Relaxed surfaces of BHg2AgS4 (I-4)

Miller indices refer to the conventional cell with roughly a = 5.5 Å, c = 11.0 Å. A slab's termination, or an adsorbate's site, needn't be the most stable one. Unless it was free, the lattice is the bulk crystal's, which may come from another functional.

A (102) slab (6 Ag, 6 B, 12 Hg and 24 S atoms), relaxed in r2SCAN+rVV10 with the first 16 atoms held:
48
Lattice="5.4929 0 0 0 15.4667 0 0 0 24.7502" pbc="T T F"
S 1.08 0.014 11.067
S 1.626 4.206 11.337
Hg 2.746 1.916 11.394
B 2.746 5.783 11.394
S 1.667 7.388 11.422
Ag 2.746 9.649 11.394
Hg 2.746 13.516 11.394
S 1.121 11.523 11.75
S 3.826 5.796 13
Hg 0 3.832 13.327
Hg 0 7.698 13.327
S 4.372 9.989 13.271
B 0 11.565 13.327
Ag 0 15.432 13.327
S 4.413 13.171 13.355
S 3.867 1.839 13.684
S 1.409 3.868 6.887
S 1.655 11.215 7.444
S 1.506 8.244 7.504
S 0.922 0.025 7.759
Hg 2.243 5.912 7.813
Hg 2.534 1.986 7.991
Ag 2.345 13.503 7.974
B 2.436 9.704 8.112
Ag 0.288 3.914 9.152
S 3.916 9.77 9.163
B 0.028 0.054 9.417
Hg 0.126 11.86 9.355
S 4.324 13.975 9.415
S 4.492 1.714 9.531
Hg 5.348 7.658 9.572
S 3.869 5.642 9.811
S 1.038 11.6 14.981
S 1.752 0.211 15.107
B 2.751 1.86 15.289
S 1.664 3.479 15.273
Hg 2.722 9.749 15.342
Ag 2.85 5.687 15.412
Hg 2.954 13.285 15.482
S 1.087 7.547 15.62
Hg 5.437 15.16 16.64
Hg 5.085 3.831 16.728
B 5.096 7.556 16.701
S 3.713 1.799 16.926
Ag 4.893 11.32 16.938
S 4.169 9.015 17.314
S 4.361 6.063 17.443
S 4.058 13.495 17.705

A (110) slab (6 Ag, 6 B, 12 Hg and 24 S atoms), relaxed in r2SCAN+rVV10 with the first 20 atoms held:
48
Lattice="7.7682 0 0 0 10.8872 0 0 0 26.0522" pbc="T T F"
Hg 1.942 2.722 11.084
Ag 5.826 2.722 11.084
Ag 1.942 8.165 11.084
Hg 5.826 8.165 11.084
S 7.739 4.294 11.47
S 3.855 9.737 11.47
Hg 0 0 13.026
B 3.884 0 13.026
S 5.44 1.15 12.997
B 0 5.444 13.026
Hg 3.884 5.444 13.026
S 1.556 6.594 12.997
S 2.328 1.15 13.055
S 6.212 6.594 13.055
S 0.029 4.294 14.582
S 3.913 9.737 14.582
Ag 1.942 2.722 14.968
Hg 5.826 2.722 14.968
Hg 1.942 8.165 14.968
Ag 5.826 8.165 14.968
S 7.507 10.204 7.399
S 4.514 4.29 7.525
Hg 1.218 8.503 7.86
Ag 2.901 2.652 7.958
S 6.431 1.602 8.899
S 2.332 6.738 8.897
B 7.728 0.206 9.042
S 5.611 6.675 9.004
B 4.618 5.089 9.088
S 1.751 1.018 9.192
Hg 0.147 5.939 9.528
Hg 4.513 0.41 9.679
S 3.958 4.385 10.696
S 7.715 9.874 10.655
S 3.937 4.43 15.397
S 7.694 9.829 15.356
Hg 7.139 5.853 16.373
Hg 3.737 0.495 16.524
S 2.133 6.461 16.86
S 6.041 1.231 17.048
B 3.924 5.65 17.011
B 7.034 10.533 16.964
S 1.552 1.294 17.155
S 5.221 7.046 17.154
Ag 0.983 8.096 18.095
Hg 2.666 3.059 18.192
S 7.139 9.733 18.528
S 4.145 4.76 18.653

A (102) slab (12 Ag, 12 B, 24 Hg and 48 S atoms), relaxed in r2SCAN+rVV10 with the first 34 atoms held:
96
Lattice="5.4929 0 0 0 30.9334 0 0 0 25.9996" pbc="T T F"
S 1.08 0.014 11.067
S 1.08 15.48 11.067
S 1.626 4.206 11.337
S 1.626 19.673 11.337
Hg 2.746 1.916 11.394
B 2.746 5.783 11.394
S 1.667 7.388 11.422
Ag 2.746 9.649 11.394
Hg 2.746 13.516 11.394
Hg 2.746 17.383 11.394
B 2.746 21.249 11.394
S 1.667 22.855 11.422
Ag 2.746 25.116 11.394
Hg 2.746 28.983 11.394
S 1.121 11.523 11.75
S 1.121 26.989 11.75
S 3.826 5.796 13
S 3.826 21.263 13
Hg 0 3.832 13.327
Hg 0 7.698 13.327
S 4.372 9.989 13.271
B 0 11.565 13.327
Ag 0 15.432 13.327
Hg 0 19.299 13.327
Hg 0 23.165 13.327
S 4.372 25.455 13.271
B 0 27.032 13.327
Ag 0 30.899 13.327
S 4.413 13.171 13.355
S 4.413 28.637 13.355
S 3.867 1.839 13.684
S 3.867 17.305 13.684
S 1.08 11.579 14.933
S 1.08 27.045 14.933
S 1.406 3.869 6.924
S 1.517 8.3 7.515
S 1.706 11.295 7.458
S 1.583 23.318 7.468
S 1.517 26.37 7.463
Hg 2.217 5.941 7.816
S 0.921 15.636 7.769
Hg 1.633 18.009 7.839
S 0.968 30.821 7.782
Hg 1.979 20.696 7.912
Hg 2.472 1.916 7.977
Ag 2.369 13.647 7.952
Ag 2.244 28.684 7.981
B 2.459 9.757 8.118
B 2.386 24.879 8.091
S 3.864 25.095 9.13
Ag 0.254 3.873 9.174
S 3.938 9.797 9.172
Hg 0.153 11.874 9.358
S 4.355 13.983 9.395
B 5.483 15.589 9.437
S 4.284 17.093 9.391
Hg 0.065 27.228 9.398
S 4.289 29.378 9.382
B 0.021 30.918 9.412
S 4.48 1.651 9.493
Hg 5.443 23.103 9.479
Hg 5.337 7.662 9.578
Ag 5.305 19.268 9.698
S 3.865 5.643 9.809
S 3.798 21.205 9.795
S 1.792 15.594 15.043
Ag 2.331 21.027 15.006
S 1.747 0.24 15.107
B 2.746 1.883 15.286
S 1.671 3.51 15.26
Hg 2.728 9.693 15.336
B 2.716 17.283 15.259
Ag 2.894 5.694 15.432
S 1.488 18.78 15.419
Hg 2.873 25.229 15.422
Hg 3.002 13.227 15.496
Hg 2.936 28.754 15.478
S 1.091 7.529 15.621
S 1.144 23.114 15.577
Hg 0.052 15.034 16.606
Hg 5.432 30.678 16.634
Hg 5.109 3.835 16.722
B 5.108 7.554 16.715
S 3.694 1.839 16.93
Ag 4.954 11.302 16.9
S 3.693 17.141 16.887
Hg 4.578 19.352 16.883
Ag 5.012 26.973 16.934
B 5.452 23.244 17.027
S 4.188 9.021 17.319
S 4.306 24.674 17.407
S 4.382 6.065 17.467
S 4.303 21.646 17.581
S 4.107 13.471 17.714
S 4.015 29.061 17.707
S 0.502 22.336 18.578

A (103) slab (8 Ag, 8 B, 16 Hg and 32 S atoms), relaxed in r2SCAN+rVV10 with the first 20 atoms held:
64
Lattice="10.25 0 0 2.9436 10.5841 0 0 0 26.5116" pbc="T T F"
Hg 7.963 0.636 11.742
Hg 9.435 5.928 11.742
S 10.438 1.111 12.135
S 11.91 6.403 12.135
B 2.838 4.912 12.499
B 4.31 10.204 12.499
S 3.167 0.24 12.841
S 4.639 5.532 12.841
Ag 6.492 3.896 13.256
Ag 7.963 9.188 13.256
Hg 10.145 2.88 14.013
S 8.63 4.989 13.972
Hg 11.617 8.172 14.013
S 10.102 10.281 13.972
S 2.259 3.952 14.076
S 3.731 9.244 14.076
Hg 3.548 1.864 14.77
Hg 5.02 7.156 14.77
S 6.023 2.339 15.162
S 7.494 7.631 15.162
S 0.874 1.372 7.676
S 7.266 3.043 7.669
S 2.899 6.889 7.678
Hg 10.805 7.148 7.763
S 8.635 7.98 7.838
Ag 5.554 1.474 7.951
Hg 8.709 1.098 8.184
S 5.949 5.21 9.047
S 7.36 10.359 9.089
Hg 3.188 5.136 9.231
Hg 4.407 10.31 9.2
B 7.261 3.867 9.428
B 8.796 9.074 9.359
S 9.053 4.465 9.737
S 10.639 9.747 9.656
Ag 10.712 2.608 9.983
Ag 12.401 7.933 10.143
Hg 6.301 6.971 10.611
Hg 4.456 1.587 10.915
S 6.711 2.761 11.018
S 2.713 3.645 11.02
S 8.406 8.185 11.08
S 4.36 8.887 11.08
B 7.162 0.837 15.515
B 8.577 6.111 15.53
S 9.011 1.386 15.837
S 10.474 6.647 15.771
Ag 2.143 5.017 16.378
Ag 3.65 10.381 16.383
S 2.708 1.205 17.105
S 4.235 6.401 17.068
S 9.724 10.371 17.138
Hg 5.935 4.146 17.181
S 8.122 5.328 17.226
Hg 9.627 3.246 17.301
Hg 7.583 9.052 17.312
Hg 11.48 8.077 17.408
B 2.768 2.738 18.091
B 4.48 7.896 18.118
Ag 5.614 1.403 18.395
S 1.39 3.848 18.53
S 3.083 9.019 18.541
S 4.299 3.279 18.993
S 5.978 8.396 18.997

A (211) slab (5 Ag, 5 B, 10 Hg and 20 S atoms), relaxed in r2SCAN+rVV10 with the first 16 atoms held:
40
Lattice="6.6872 0 0 -0.0807 10.2497 0 0 0 25.7823" pbc="T T F"
B 4.431 1.454 10.794
S 2.591 2.019 10.995
Ag 3.263 8.042 11.393
Hg 2.175 4.38 11.993
S 0.872 8.492 11.995
S 5.351 1.504 12.496
S 6.574 5.505 12.484
Hg 1.088 0.718 12.592
B 6.607 7.306 13.191
S 4.767 7.871 13.391
Ag 5.519 3.644 13.79
S 3.128 4.094 14.391
Hg 4.351 10.232 14.389
S 2.143 1.107 14.88
S 0.839 7.356 14.893
Hg 3.263 6.57 14.988
S 0.99 0.585 6.948
Hg 2.416 9.064 7.275
S 2.031 4.398 7.438
S 3.624 7.082 7.401
Hg 3.987 3.406 8.232
B 2.328 6.068 8.387
S 0.645 6.942 8.447
Hg 6.056 10.001 8.545
Ag 1.264 2.324 8.828
S 5.561 2.705 9.828
Hg 5.714 6.007 9.939
S 4.175 9.98 9.971
S 3.222 5.841 10.188
B 2.144 2.9 15.584
S 0.26 3.15 15.931
Ag 0.745 9.586 16.024
Hg -0.027 5.521 16.251
S 3.57 8.566 16.713
S 2.961 2.943 17.365
Hg 4.73 1.353 17.458
Ag 4.112 5.041 17.605
B 5.063 8.341 17.679
S 6.103 9.815 18.117
S 5.629 6.756 18.37
